Relaxed surfaces of Li4CaMg8 (I4/mmm)

Miller indices refer to the conventional cell with roughly a = 10.4 Å, c = 5.5 Å. A slab's termination, or an adsorbate's site, needn't be the most stable one. Unless it was free, the lattice is the bulk crystal's, which may come from another functional.

A (312) slab (5 Ca, 20 Li and 40 Mg atoms), relaxed in r2SCAN+rVV10 with the first 27 atoms held:
65
Lattice="7.7922 0 0 3.8129 17.8903 0 0 0 26.831" pbc="T T F"
Mg 7.265 10.545 11.153
Mg 10.191 12.02 11.474
Ca 0 0 11.608
Li 3.896 0 11.608
Li 1.906 8.945 11.608
Mg 1.414 5.871 11.741
Mg 4.34 7.346 12.063
Mg 5.335 2.461 12.358
Mg 9.196 15.256 12.358
Li 6.3 5.229 12.666
Li 4.31 14.174 12.666
Mg 7.265 7.996 12.974
Mg 7.217 13.091 12.974
Mg 8.26 3.111 13.268
Mg 3.394 4.586 13.59
Li 2.901 1.512 13.724
Ca 4.808 10.457 13.724
Li 8.704 10.457 13.724
Mg 6.222 16.328 13.857
Mg 9.148 17.803 14.179
Mg 2.399 7.823 14.473
Mg 10.142 12.918 14.474
Li 5.305 6.74 14.781
Li 11.108 15.686 14.781
Mg 0.468 0.563 15.089
Mg 8.211 5.658 15.089
Mg 5.276 13.568 15.384
Mg 3.382 3.06 7.851
Mg 6.142 4.38 8.001
Li 8.242 2.151 8.188
Mg 11.408 17.143 8.38
Mg 1.338 4.98 8.784
Mg 2.576 0.27 8.988
Li 3.143 7.293 9.184
Mg 5.416 1.533 9.396
Li 8.754 16.353 9.383
Ca 6.831 7.377 9.673
Mg 8.113 13.391 9.886
Mg 3.22 14.604 9.951
Mg 4.416 9.849 10.34
Mg 4.343 4.825 10.367
Li 7.292 3.6 10.541
Li 5.302 12.591 10.511
Mg 6.151 15.505 10.733
Mg 2.362 2.669 10.911
Ca 5.739 3.067 15.742
Mg 8.195 15.089 15.754
Li 1.912 3.034 15.948
Mg 7.23 8.937 15.876
Li 7.72 12.043 15.875
Mg 2.417 10.367 16.304
Mg 3.361 0.349 16.393
Mg 3.32 5.536 16.614
Li 4.32 8.299 16.917
Mg 5.205 16.091 17.002
Li 10.045 17.248 17.131
Mg 5.325 11.055 17.306
Mg 6.295 6.123 17.45
Mg 9.173 7.651 17.768
Ca 10.603 13.484 17.766
Li 6.753 13.672 18.162
Li 8.713 4.586 18.274
Mg 8.257 10.866 18.499
Mg 6.382 8.66 19.011
Li 3.296 9.804 19.247
